Relaxed structures from a DFT study of Pd on Sc's site at the antiphase boundary on (111) in Al3Sc (Pm-3m); with a shift of 1/2[1-10]

They can include metastable forms, forms that only their symmetry keeps from distorting, and reference structures, such as a clean host or a free molecule. Many lattices were held, and may come from another functional. Learned potentials proposed many of the starting structures, and made any amorphous part.

A periodic cell with the fault and a point defect at one site (90 Al, 1 Pd and 29 Sc atoms), relaxed in r2SCAN:
120
Lattice="8.668 -5.0045 0 0 10.0089 0 -1.3233 -0.764 23.8089" pbc="T T T"
Sc 5.711 -3.374 1.205
Al 1.377 -0.873 1.21
Al 4.268 -0.872 1.209
Al 7.155 -0.872 1.208
Al -0.067 1.629 1.21
Sc 2.822 1.629 1.199
Al 5.712 1.631 1.213
Al 1.379 4.132 1.209
Al 4.268 4.132 1.213
Al 7.156 4.131 1.214
Sc -0.066 6.633 1.205
Al 2.822 6.632 1.208
Al 7.153 -4.208 3.58
Sc 2.82 -1.707 3.568
Al 5.709 -1.711 3.579
Al 1.381 0.797 3.57
Al 4.264 0.798 3.578
Al 7.158 0.797 3.581
Sc -0.069 3.296 3.568
Al 2.823 3.294 3.578
Sc 5.713 3.298 3.595
Al 1.373 5.8 3.579
Al 4.27 5.8 3.581
Al -0.068 8.299 3.58
Al 4.268 -2.541 5.941
Al 7.162 -2.53 5.947
Al 2.826 -0.039 5.938
Al 1.379 2.467 5.938
Al -0.066 4.967 5.941
Al 1.39 7.468 5.947
Sc -0.067 -0.039 5.955
Sc 5.712 -0.031 5.954
Al 4.283 2.473 5.979
Al 7.152 2.467 5.974
Sc 2.829 4.962 5.954
Al 5.712 4.961 5.974
Sc 5.713 -3.333 8.315
Al 1.358 -0.881 8.329
Al 4.296 -0.84 8.325
Al 7.139 -0.839 8.326
Al -0.084 1.617 8.329
Sc 2.784 1.607 8.298
Al 1.421 4.141 8.325
Al 7.173 4.142 8.347
Sc -0.03 6.614 8.315
Al 2.843 6.602 8.326
Al 5.703 1.663 8.381
Al 4.291 4.107 8.381
Pd 5.958 3.44 10.505
Sc 2.865 -1.709 10.578
Sc -0.047 3.336 10.578
Al 1.393 0.804 10.722
Al 4.312 0.865 10.75
Al 2.906 3.302 10.75
Al 7.193 -4.2 10.777
Al 5.746 -1.689 10.77
Al 7.126 0.899 10.757
Al 4.341 5.722 10.757
Al 1.41 5.821 10.77
Al -0.041 8.329 10.777
Al 4.366 -2.472 13.054
Al 0.054 0.031 13.11
Al 2.94 0.041 13.059
Al 5.841 0.017 13.099
Al 1.506 2.526 13.059
Al 7.27 2.542 13.08
Al 0.042 5.017 13.054
Al 5.836 5.025 13.08
Al 2.935 5.051 13.099
Sc 4.42 2.552 13.204
Sc 7.268 -2.498 13.261
Sc 1.471 7.543 13.261
Al 5.822 -3.312 15.539
Al 1.506 -0.793 15.532
Sc 4.392 -0.799 15.529
Al 7.284 -0.792 15.529
Al 0.066 1.701 15.532
Al 2.944 1.7 15.508
Al 5.832 1.699 15.533
Sc 1.504 4.203 15.529
Al 4.387 4.201 15.533
Sc 7.272 4.199 15.52
Al 0.043 6.697 15.539
Al 2.955 6.704 15.529
Al 7.28 -4.136 17.911
Al 2.94 -1.637 17.909
Al 5.838 -1.638 17.912
Sc 1.504 0.868 17.89
Al 4.392 0.874 17.907
Sc 7.28 0.865 17.896
Al 0.052 3.365 17.909
Al 2.952 3.367 17.907
Al 5.825 3.363 17.909
Al 1.501 5.874 17.912
Sc 4.389 5.872 17.896
Al 0.058 8.373 17.911
Al 4.391 -2.465 20.273
Sc 7.281 -2.469 20.29
Al 0.052 0.03 20.273
Al 2.948 0.031 20.272
Al 5.833 0.032 20.275
Al 1.501 2.537 20.272
Sc 4.39 2.535 20.293
Al 7.279 2.537 20.272
Al 0.061 5.036 20.273
Al 2.945 5.036 20.275
Al 5.837 5.035 20.272
Sc 1.502 7.54 20.29
Al 5.832 -3.305 22.647
Al 1.499 -0.802 22.645
Sc 4.388 -0.801 22.649
Al 7.279 -0.803 22.648
Al 0.055 1.699 22.645
Al 2.945 1.7 22.648
Al 5.833 1.7 22.649
Sc 1.501 4.201 22.649
Al 4.389 4.202 22.649
Sc 7.277 4.201 22.648
Al 0.054 6.703 22.647
Al 2.944 6.705 22.648

A periodic cell with the fault and a point defect at one site (90 Al, 1 Pd and 29 Sc atoms), relaxed in r2SCAN:
120
Lattice="8.668 -5.0045 0 0 10.0089 0 -1.3233 -0.764 23.8089" pbc="T T T"
Sc 5.718 -3.372 1.21
Al 1.383 -0.868 1.207
Al 4.275 -0.868 1.208
Al 7.162 -0.868 1.204
Al -0.06 1.632 1.207
Sc 2.83 1.634 1.221
Al 5.719 1.637 1.208
Al 1.386 4.136 1.208
Al 4.277 4.134 1.208
Al 7.164 4.136 1.21
Sc -0.061 6.638 1.21
Al 2.829 6.637 1.204
Al 7.155 -4.208 3.582
Sc 2.828 -1.711 3.551
Al 5.718 -1.71 3.577
Al 1.382 0.798 3.582
Al 4.269 0.799 3.59
Al 7.164 0.803 3.578
Sc -0.068 3.305 3.551
Al 2.826 3.298 3.59
Sc 5.711 3.297 3.568
Al 1.378 5.807 3.577
Al 4.278 5.802 3.578
Al -0.067 8.301 3.582
Al 4.273 -2.522 5.947
Al 7.18 -2.534 5.946
Al 2.849 -0.061 5.9
Sc 5.751 -0.048 5.943
Al 1.372 2.498 5.9
Al -0.047 4.962 5.947
Sc 2.834 5.004 5.943
Al 1.396 7.484 5.946
Sc -0.078 -0.045 5.95
Al 4.248 2.453 6.002
Al 7.146 2.47 5.957
Al 5.712 4.954 5.957
Pd 2.499 1.443 7.9
Sc 5.726 -3.361 8.312
Al 1.402 -0.867 8.317
Al 7.156 -0.855 8.313
Al 4.257 -0.783 8.315
Al -0.05 1.648 8.317
Al 5.65 1.646 8.324
Al 1.45 4.079 8.315
Al 4.25 4.07 8.324
Al 7.201 4.157 8.312
Sc -0.047 6.639 8.312
Al 2.837 6.625 8.313
Sc 2.862 -1.722 10.594
Al 1.466 0.846 10.63
Sc -0.06 3.34 10.594
Sc 5.795 3.346 10.592
Al 4.302 0.832 10.731
Al 7.188 0.828 10.724
Al 2.871 3.31 10.731
Al 4.311 5.811 10.724
Al 7.22 -4.175 10.77
Al 5.747 -1.69 10.769
Al 1.41 5.822 10.769
Al -0.006 8.34 10.77
Al 4.371 -2.479 13.086
Al 0.058 0.034 13.109
Al 2.919 0.021 13.069
Al 5.819 0.027 13.11
Al 1.478 2.518 13.069
Al 7.262 2.519 13.085
Al 0.039 5.025 13.086
Al 2.933 5.026 13.11
Al 5.812 5.03 13.085
Sc 7.264 -2.48 13.286
Sc 4.365 2.52 13.252
Sc 1.484 7.531 13.286
Al 5.847 1.701 15.542
Al 4.397 4.213 15.542
Sc 7.288 4.208 15.535
Al 5.824 -3.31 15.559
Al 1.512 -0.79 15.556
Sc 4.394 -0.801 15.55
Al 7.286 -0.789 15.553
Al 0.072 1.705 15.556
Al 2.944 1.7 15.558
Sc 1.504 4.206 15.55
Al 0.046 6.699 15.559
Al 2.96 6.704 15.553
Al 7.284 -4.134 17.925
Al 2.943 -1.638 17.921
Al 5.84 -1.632 17.927
Sc 1.509 0.871 17.921
Al 4.396 0.873 17.924
Sc 7.285 0.871 17.913
Al 0.053 3.367 17.921
Al 2.954 3.371 17.924
Al 5.829 3.366 17.914
Al 1.506 5.873 17.927
Sc 4.397 5.874 17.913
Al 0.062 8.375 17.925
Al 4.398 -2.462 20.284
Sc 7.288 -2.466 20.299
Al 0.059 0.034 20.288
Al 2.959 0.034 20.284
Al 5.84 0.035 20.287
Al 1.509 2.545 20.284
Sc 4.398 2.539 20.3
Al 7.287 2.544 20.282
Al 0.067 5.04 20.284
Al 2.951 5.04 20.287
Al 5.846 5.039 20.282
Sc 1.508 7.545 20.299
Al 5.84 -3.301 22.651
Al 1.507 -0.801 22.656
Sc 4.398 -0.798 22.652
Al 7.285 -0.799 22.652
Al 0.06 1.705 22.656
Al 2.954 1.706 22.656
Al 5.841 1.705 22.654
Sc 1.508 4.208 22.652
Al 4.397 4.206 22.654
Sc 7.285 4.206 22.654
Al 0.062 6.708 22.651
Al 2.95 6.709 22.652

A periodic cell with the fault and a point defect at one site (90 Al, 1 Pd and 29 Sc atoms), relaxed in r2SCAN:
120
Lattice="8.668 -5.0045 0 0 10.0089 0 -1.3233 -0.764 23.8089" pbc="T T T"
Sc 5.71 -3.367 1.192
Al 1.384 -0.869 1.224
Al 4.271 -0.866 1.209
Al 7.16 -0.869 1.205
Al -0.061 1.633 1.224
Sc 2.823 1.63 1.209
Al 5.711 1.63 1.212
Al 1.385 4.132 1.209
Al 4.268 4.131 1.212
Al 7.157 4.132 1.214
Sc -0.061 6.628 1.192
Al 2.828 6.635 1.205
Al 7.14 -4.175 3.533
Al -0.046 8.271 3.533
Sc 2.86 -1.718 3.554
Al 5.729 -1.717 3.584
Al 1.348 0.778 3.639
Al 4.249 0.796 3.59
Al 7.161 0.807 3.576
Sc -0.058 3.336 3.554
Al 2.814 3.281 3.59
Sc 5.692 3.286 3.56
Al 1.378 5.82 3.584
Al 4.28 5.799 3.576
Pd 8.202 4.736 5.522
Al 7.224 -2.604 5.941
Al 4.28 -2.532 5.932
Al 2.764 -0.021 5.945
Sc 5.725 -0.043 5.943
Al 1.364 2.404 5.945
Al 7.168 2.443 5.939
Al 4.285 2.474 5.943
Al -0.053 4.973 5.932
Sc 2.825 4.98 5.943
Al 5.7 4.986 5.939
Al 1.357 7.558 5.941
Al 1.356 -0.821 8.249
Al -0.033 1.585 8.249
Al 7.243 4.182 8.214
Sc 5.701 -3.346 8.323
Al 7.167 -0.879 8.299
Al 4.292 -0.845 8.296
Al 5.742 1.638 8.287
Sc 2.872 1.658 8.329
Al 1.414 4.14 8.296
Al 4.29 4.154 8.287
Sc -0.047 6.61 8.323
Al 2.822 6.646 8.299
Sc 2.856 -1.681 10.58
Sc -0.028 3.314 10.58
Sc 5.759 3.325 10.556
Al 1.396 0.806 10.721
Al 7.185 0.813 10.726
Al 4.296 5.816 10.726
Al 7.203 -4.186 10.78
Al 5.755 -1.682 10.78
Al 4.312 0.818 10.784
Al 2.865 3.325 10.784
Al 1.421 5.825 10.78
Al -0.024 8.332 10.78
Al 4.378 -2.474 13.083
Al 2.937 0.023 13.083
Al 5.835 0.031 13.138
Al 1.488 2.532 13.083
Al 7.269 2.535 13.081
Al 0.046 5.029 13.083
Al 2.944 5.038 13.138
Al 5.83 5.027 13.081
Al 0.061 0.035 13.155
Sc 7.271 -2.473 13.284
Sc 4.385 2.532 13.277
Sc 1.493 7.534 13.284
Al 5.825 -3.309 15.556
Al 1.509 -0.788 15.557
Sc 4.396 -0.798 15.554
Al 7.288 -0.792 15.556
Al 0.072 1.701 15.557
Al 2.936 1.695 15.553
Al 5.849 1.701 15.553
Sc 1.507 4.206 15.554
Al 4.398 4.215 15.553
Sc 7.283 4.205 15.562
Al 0.047 6.699 15.556
Al 2.958 6.707 15.556
Al 7.288 -4.131 17.93
Al 2.946 -1.636 17.925
Al 5.844 -1.632 17.929
Sc 1.51 0.872 17.917
Al 4.399 0.873 17.929
Sc 7.288 0.871 17.912
Al 0.056 3.369 17.925
Al 2.956 3.373 17.929
Al 5.83 3.366 17.927
Al 1.508 5.877 17.929
Sc 4.398 5.876 17.912
Al 0.066 8.377 17.93
Al 4.398 -2.462 20.284
Sc 7.289 -2.464 20.299
Al 0.062 0.036 20.293
Al 2.958 0.036 20.287
Al 5.839 0.035 20.285
Al 1.511 2.544 20.287
Sc 4.398 2.539 20.302
Al 7.287 2.541 20.287
Al 0.067 5.04 20.284
Al 2.95 5.04 20.285
Al 5.844 5.041 20.287
Sc 1.511 7.545 20.299
Al 5.841 -3.3 22.65
Al 7.285 -0.801 22.647
Al 5.838 1.703 22.65
Al 4.394 4.204 22.65
Al 0.063 6.709 22.65
Al 2.949 6.709 22.647
Al 1.506 -0.798 22.652
Sc 4.395 -0.798 22.657
Al 0.062 1.703 22.652
Al 2.95 1.703 22.652
Sc 1.506 4.206 22.657
Sc 7.285 4.206 22.672

A periodic cell with the fault and a point defect at one site (90 Al, 1 Pd and 29 Sc atoms), relaxed in r2SCAN:
120
Lattice="8.668 -5.0045 0 0 10.0089 0 -1.3233 -0.764 23.8089" pbc="T T T"
Sc 5.731 -3.325 1.192
Al 1.382 -0.873 1.206
Al 4.28 -0.85 1.214
Al 7.168 -0.842 1.215
Al -0.065 1.633 1.206
Sc 2.806 1.62 1.201
Al 1.404 4.131 1.214
Sc -0.014 6.626 1.192
Al 2.854 6.629 1.215
Al 5.74 1.688 1.267
Al 4.332 4.126 1.267
Al 7.151 4.129 1.261
Al 7.136 -4.265 3.56
Sc 2.829 -1.715 3.554
Al 5.719 -1.708 3.567
Al 1.384 0.799 3.571
Al 4.255 0.773 3.571
Al 7.138 0.874 3.56
Sc -0.071 3.307 3.554
Al 2.797 3.298 3.571
Al 4.326 5.745 3.56
Al 1.381 5.807 3.567
Al -0.125 8.313 3.56
Pd 5.338 3.082 3.74
Al 4.274 -2.564 5.916
Al 7.166 -2.547 5.917
Sc 5.711 -0.075 5.94
Sc -0.031 -0.018 5.944
Al 2.834 -0.041 5.921
Al 1.382 2.475 5.921
Al 7.135 2.495 5.859
Al 5.728 4.932 5.859
Al -0.084 4.983 5.916
Sc 2.791 4.984 5.94
Al 1.377 7.48 5.917
Al 4.255 2.457 5.96
Sc 5.719 -3.374 8.304
Al 1.372 -0.874 8.297
Al 4.288 -0.868 8.292
Al 7.154 -0.866 8.292
Al -0.071 1.625 8.297
Sc 2.817 1.626 8.314
Al 5.712 1.624 8.277
Al 1.392 4.147 8.292
Al 4.262 4.135 8.277
Al 7.17 4.14 8.261
Sc -0.062 6.64 8.304
Al 2.828 6.629 8.292
Sc 5.74 3.314 10.543
Sc 2.85 -1.694 10.565
Sc -0.041 3.315 10.565
Al 1.397 0.807 10.731
Al 7.173 0.807 10.721
Al 4.285 5.808 10.721
Al 7.185 -4.191 10.771
Al 5.742 -1.691 10.772
Al 4.3 0.815 10.771
Al 2.856 3.316 10.771
Al 1.407 5.818 10.772
Al -0.037 8.318 10.771
Al 4.374 -2.478 13.073
Al 0.05 0.029 13.124
Al 2.934 0.021 13.074
Al 5.83 0.029 13.125
Al 1.485 2.53 13.074
Al 7.263 2.53 13.072
Al 0.041 5.027 13.073
Al 2.941 5.035 13.125
Al 5.823 5.025 13.072
Sc 7.268 -2.478 13.271
Sc 4.381 2.529 13.276
Sc 1.489 7.533 13.271
Al 1.511 -0.789 15.548
Sc 4.398 -0.796 15.541
Al 7.29 -0.79 15.547
Al 0.072 1.704 15.548
Al 5.85 1.703 15.55
Sc 1.51 4.206 15.541
Al 4.4 4.215 15.55
Sc 7.286 4.207 15.543
Al 2.961 6.708 15.547
Al 5.829 -3.307 15.55
Al 2.939 1.697 15.551
Al 0.05 6.702 15.55
Al 7.292 -4.129 17.922
Al 2.949 -1.633 17.917
Al 5.847 -1.629 17.921
Sc 1.514 0.874 17.907
Al 4.403 0.874 17.928
Sc 7.294 0.874 17.905
Al 0.06 3.371 17.917
Al 2.958 3.376 17.928
Al 5.84 3.372 17.925
Al 1.513 5.878 17.921
Sc 4.403 5.88 17.905
Al 0.07 8.38 17.922
Al 4.406 -2.455 20.276
Sc 7.297 -2.459 20.298
Al 0.071 0.041 20.28
Al 2.963 0.041 20.283
Al 5.847 0.04 20.284
Al 1.517 2.546 20.283
Sc 4.406 2.544 20.329
Al 7.295 2.546 20.281
Al 0.077 5.043 20.276
Al 2.958 5.044 20.284
Al 5.853 5.045 20.281
Sc 1.519 7.549 20.298
Al 5.854 -3.294 22.648
Al 7.293 -0.794 22.649
Sc 7.299 4.214 22.644
Al 0.074 6.716 22.648
Al 2.958 6.713 22.649
Al 1.519 -0.794 22.653
Sc 4.405 -0.793 22.654
Al 0.072 1.712 22.653
Al 2.963 1.711 22.681
Al 5.853 1.711 22.672
Sc 1.516 4.212 22.654
Al 4.408 4.214 22.672

A periodic cell with the fault and a point defect at one site (90 Al, 1 Pd and 29 Sc atoms), relaxed in r2SCAN:
120
Lattice="8.668 -5.0045 0 0 10.0089 0 -1.3233 -0.764 23.8089" pbc="T T T"
Sc 5.718 -3.373 1.202
Al 7.163 -0.87 1.203
Al 1.412 -0.821 1.205
Al 4.245 -0.821 1.204
Al -0.005 1.634 1.205
Pd 2.83 1.634 1.206
Al 5.663 1.633 1.203
Al 1.411 4.087 1.204
Al 4.245 4.088 1.203
Al 7.163 4.136 1.205
Sc -0.062 6.638 1.202
Al 2.829 6.638 1.203
Al 1.41 0.814 3.52
Al 4.241 0.816 3.522
Al 2.827 3.265 3.522
Al 7.173 -4.199 3.559
Sc 2.824 -1.748 3.56
Al 5.701 -1.699 3.56
Al 7.147 0.806 3.556
Sc -0.102 3.32 3.56
Sc 5.752 3.321 3.56
Al 1.379 5.787 3.56
Al 4.272 5.786 3.556
Al -0.05 8.311 3.559
Al 4.272 -2.536 5.925
Al 7.169 -2.534 5.93
Sc -0.066 -0.038 5.942
Al 2.827 -0.038 5.9
Sc 5.718 -0.037 5.943
Al 1.381 2.467 5.9
Al 4.283 2.473 5.903
Al 7.159 2.465 5.926
Al -0.06 4.967 5.925
Sc 2.826 4.97 5.943
Al 5.714 4.967 5.926
Al 1.39 7.476 5.93
Sc 5.718 -3.371 8.304
Al 1.378 -0.868 8.299
Al 4.288 -0.861 8.297
Al 7.156 -0.868 8.305
Al -0.062 1.627 8.299
Sc 2.832 1.635 8.266
Al 5.717 1.627 8.298
Al 1.399 4.144 8.297
Al 4.268 4.138 8.298
Al 7.178 4.144 8.302
Sc -0.061 6.638 8.304
Al 2.826 6.631 8.305
Sc 2.849 -1.694 10.577
Sc -0.043 3.315 10.577
Sc 5.738 3.313 10.575
Al 1.395 0.806 10.711
Al 7.172 0.806 10.724
Al 4.284 5.808 10.724
Al 7.186 -4.191 10.773
Al 5.742 -1.695 10.774
Al 4.294 0.816 10.764
Al 2.853 3.311 10.764
Al 1.403 5.82 10.774
Al -0.037 8.319 10.773
Al 4.371 -2.48 13.078
Al 0.049 0.028 13.125
Al 2.927 0.019 13.074
Al 5.829 0.027 13.128
Al 1.48 2.526 13.074
Al 7.26 2.526 13.078
Al 0.037 5.025 13.078
Al 2.938 5.034 13.128
Al 5.818 5.025 13.078
Sc 7.265 -2.481 13.278
Sc 4.373 2.525 13.273
Sc 1.484 7.532 13.278
Sc 4.395 -0.801 15.542
Sc 1.504 4.206 15.542
Sc 7.283 4.205 15.543
Al 5.826 -3.31 15.555
Al 1.507 -0.793 15.557
Al 7.285 -0.792 15.552
Al 0.067 1.702 15.557
Al 2.937 1.696 15.561
Al 5.845 1.702 15.551
Al 4.397 4.211 15.551
Al 0.046 6.7 15.555
Al 2.957 6.705 15.552
Al 7.285 -4.134 17.927
Al 2.942 -1.638 17.921
Al 5.843 -1.633 17.922
Sc 1.506 0.87 17.941
Al 4.396 0.871 17.925
Sc 7.287 0.87 17.914
Al 0.052 3.367 17.921
Al 2.952 3.372 17.925
Al 5.831 3.367 17.918
Al 1.507 5.877 17.922
Sc 4.397 5.876 17.914
Al 0.062 8.376 17.927
Al 4.397 -2.463 20.285
Sc 7.287 -2.465 20.299
Al 0.06 0.035 20.311
Al 2.956 0.036 20.307
Al 5.841 0.037 20.288
Al 1.509 2.542 20.307
Sc 4.4 2.54 20.298
Al 7.289 2.542 20.283
Al 0.065 5.039 20.285
Al 2.952 5.04 20.288
Al 5.845 5.041 20.283
Sc 1.509 7.543 20.299
Sc 4.432 -0.819 22.647
Sc 1.507 4.247 22.647
Sc 7.248 4.185 22.646
Al 5.856 -3.308 22.661
Al 1.506 -0.766 22.698
Al 7.3 -0.809 22.662
Al 0.089 1.687 22.698
Al 2.922 1.687 22.696
Al 5.824 1.697 22.661
Al 4.381 4.195 22.661
Al 0.063 6.725 22.661
Al 2.949 6.727 22.662

A periodic cell with the fault and a point defect at one site (90 Al, 1 Pd and 29 Sc atoms), relaxed in r2SCAN:
120
Lattice="8.668 -5.0045 0 0 10.0089 0 -1.3233 -0.764 23.8089" pbc="T T T"
Sc 5.717 -3.372 1.207
Al 1.383 -0.871 1.212
Al 4.273 -0.87 1.211
Al 7.16 -0.87 1.209
Al -0.062 1.631 1.211
Sc 2.827 1.632 1.203
Al 5.717 1.633 1.215
Al 1.383 4.134 1.211
Al 4.274 4.134 1.215
Al 7.161 4.134 1.216
Sc -0.061 6.636 1.207
Al 2.827 6.635 1.21
Al 7.156 -4.207 3.583
Sc 2.823 -1.706 3.57
Al 5.713 -1.71 3.581
Al 1.385 0.798 3.574
Al 4.267 0.799 3.581
Al 7.162 0.798 3.584
Sc -0.064 3.297 3.568
Al 2.827 3.295 3.58
Sc 5.715 3.3 3.596
Al 1.376 5.801 3.582
Al 4.274 5.801 3.582
Al -0.065 8.3 3.583
Al 4.27 -2.542 5.942
Al 7.165 -2.532 5.946
Al 2.827 -0.04 5.941
Al 1.382 2.466 5.94
Al -0.062 4.965 5.943
Sc -0.067 -0.04 5.959
Sc 5.714 -0.033 5.958
Al 4.284 2.473 5.98
Al 7.154 2.466 5.976
Sc 2.831 4.964 5.955
Al 5.713 4.96 5.977
Al 1.391 7.468 5.951
Sc 5.712 -3.332 8.314
Al 1.362 -0.883 8.331
Al 4.299 -0.839 8.329
Al 7.147 -0.847 8.325
Al -0.083 1.611 8.328
Sc 2.786 1.608 8.302
Al 1.423 4.139 8.322
Sc -0.031 6.614 8.317
Al 2.843 6.603 8.326
Al 5.705 1.651 8.362
Al 4.3 4.109 8.395
Al 7.162 4.146 8.361
Pd 6.064 3.196 10.503
Sc 2.872 -1.704 10.581
Sc -0.041 3.322 10.575
Al 1.398 0.803 10.724
Al 2.906 3.308 10.747
Al 4.353 5.711 10.747
Al 7.174 -4.23 10.77
Al 5.751 -1.69 10.776
Al 7.164 0.835 10.77
Al 4.328 0.871 10.76
Al 1.416 5.818 10.77
Al -0.014 8.327 10.784
Al 4.37 -2.463 13.06
Al 0.056 0.029 13.106
Al 2.947 0.043 13.065
Al 5.839 0.017 13.126
Al 1.51 2.525 13.057
Al 7.27 2.539 13.073
Al 0.044 5.017 13.055
Al 5.834 5.031 13.086
Al 2.943 5.054 13.088
Sc 4.42 2.556 13.21
Sc 7.27 -2.5 13.257
Sc 1.478 7.542 13.267
Al 5.823 -3.31 15.537
Al 1.508 -0.791 15.535
Sc 4.392 -0.796 15.542
Al 7.284 -0.795 15.531
Al 0.07 1.702 15.532
Al 2.947 1.703 15.512
Al 5.836 1.701 15.533
Sc 1.507 4.207 15.523
Al 4.39 4.203 15.537
Sc 7.276 4.2 15.52
Al 0.048 6.701 15.543
Al 2.962 6.706 15.532
Al 7.285 -4.133 17.911
Al 2.943 -1.635 17.913
Al 5.842 -1.635 17.916
Sc 1.509 0.871 17.891
Al 4.396 0.879 17.91
Sc 7.285 0.868 17.898
Al 0.058 3.368 17.908
Al 2.956 3.371 17.908
Al 5.83 3.366 17.911
Al 1.505 5.877 17.913
Sc 4.395 5.875 17.898
Al 0.062 8.376 17.914
Al 4.397 -2.463 20.276
Sc 7.287 -2.466 20.291
Al 0.058 0.033 20.274
Al 2.953 0.035 20.274
Al 5.839 0.035 20.277
Al 1.507 2.54 20.274
Sc 4.396 2.538 20.295
Al 7.285 2.54 20.274
Al 0.067 5.039 20.274
Al 2.95 5.039 20.277
Al 5.843 5.039 20.274
Sc 1.508 7.543 20.293
Al 5.838 -3.301 22.648
Al 1.505 -0.799 22.648
Al 7.284 -0.8 22.649
Al 0.061 1.702 22.647
Al 2.95 1.703 22.65
Sc 7.283 4.204 22.649
Al 0.06 6.706 22.649
Sc 4.395 -0.798 22.651
Al 5.839 1.703 22.651
Sc 1.507 4.204 22.651
Al 4.395 4.205 22.651
Al 2.95 6.708 22.65

A periodic cell with the fault and a point defect at one site (90 Al, 1 Pd and 29 Sc atoms), relaxed in r2SCAN:
120
Lattice="8.668 -5.0045 0 0 10.0089 0 -1.3233 -0.764 23.8089" pbc="T T T"
Sc 5.725 -3.373 1.203
Al 1.389 -0.868 1.203
Al 4.281 -0.868 1.202
Al 7.171 -0.871 1.199
Al -0.054 1.632 1.204
Sc 2.834 1.632 1.22
Al 5.725 1.632 1.202
Al 1.391 4.134 1.205
Al 4.28 4.135 1.202
Al 7.171 4.136 1.2
Sc -0.054 6.637 1.204
Al 2.835 6.637 1.198
Sc 2.838 -1.709 3.546
Al 7.168 -4.201 3.576
Al 5.725 -1.709 3.569
Al 1.395 0.798 3.588
Al 4.282 0.796 3.582
Al 7.175 0.802 3.569
Sc -0.052 3.301 3.555
Al 2.838 3.299 3.586
Sc 5.729 3.301 3.551
Al 1.386 5.804 3.573
Al 4.288 5.803 3.57
Al -0.05 8.301 3.574
Al 4.28 -2.517 5.935
Al 7.197 -2.534 5.946
Sc -0.08 -0.049 5.936
Sc 5.757 -0.049 5.929
Al 7.159 2.465 5.939
Al -0.036 4.957 5.94
Sc 2.839 5.007 5.928
Al 5.713 4.958 5.939
Al 1.408 7.5 5.942
Al 2.849 0.009 5.964
Al 1.449 2.442 5.989
Al 4.254 2.445 5.98
Sc 5.72 -3.366 8.304
Al 7.152 -0.856 8.301
Al 1.428 -0.791 8.295
Al 4.247 -0.767 8.288
Al -0.049 1.634 8.294
Al 5.64 1.634 8.288
Al 1.427 4.116 8.292
Al 4.227 4.06 8.291
Al 7.192 4.154 8.304
Sc -0.048 6.65 8.305
Al 2.834 6.626 8.304
Pd 2.489 1.757 8.803
Sc 2.849 -1.716 10.573
Sc -0.075 3.341 10.575
Sc 5.763 3.336 10.576
Al 4.271 0.846 10.73
Al 7.154 0.82 10.7
Al 4.282 5.806 10.699
Al 7.179 -4.178 10.765
Al 5.728 -1.678 10.754
Al 1.352 0.785 10.823
Al 2.859 3.348 10.801
Al 1.403 5.818 10.761
Al -0.035 8.324 10.763
Al 4.362 -2.48 13.069
Al 2.923 0.016 13.063
Al 5.823 0.032 13.114
Al 1.465 2.537 13.078
Al 7.248 2.521 13.075
Al 0.025 5.032 13.075
Al 2.932 5.047 13.136
Al 5.802 5.029 13.076
Al 0.018 0.018 13.168
Sc 7.254 -2.478 13.274
Sc 4.357 2.525 13.26
Sc 1.473 7.535 13.274
Sc 4.381 -0.795 15.537
Al 7.274 -0.787 15.544
Al 5.835 1.702 15.543
Sc 1.492 4.204 15.544
Al 4.384 4.214 15.544
Sc 7.269 4.205 15.547
Al 2.947 6.707 15.547
Al 5.811 -3.307 15.551
Al 1.495 -0.794 15.553
Al 0.053 1.703 15.554
Al 2.926 1.698 15.551
Al 0.033 6.698 15.551
Al 7.276 -4.131 17.922
Al 2.937 -1.636 17.917
Al 5.834 -1.632 17.92
Sc 1.501 0.872 17.911
Al 4.388 0.873 17.92
Sc 7.278 0.871 17.909
Al 0.045 3.369 17.918
Al 2.946 3.37 17.92
Al 5.822 3.366 17.916
Al 1.499 5.876 17.921
Sc 4.389 5.876 17.909
Al 0.056 8.375 17.922
Al 4.395 -2.461 20.279
Sc 7.285 -2.466 20.295
Al 0.055 0.034 20.283
Al 2.955 0.035 20.279
Al 5.836 0.035 20.281
Al 1.505 2.544 20.279
Sc 4.393 2.539 20.295
Al 7.283 2.542 20.28
Al 0.064 5.04 20.28
Al 2.946 5.04 20.282
Al 5.842 5.04 20.28
Sc 1.506 7.545 20.293
Al 5.842 -3.3 22.647
Sc 4.4 -0.8 22.647
Al 7.287 -0.8 22.646
Al 5.841 1.704 22.646
Sc 1.509 4.207 22.646
Al 4.398 4.205 22.646
Sc 7.285 4.205 22.649
Al 0.064 6.707 22.646
Al 2.952 6.708 22.645
Al 1.508 -0.8 22.651
Al 0.061 1.705 22.652
Al 2.954 1.704 22.65
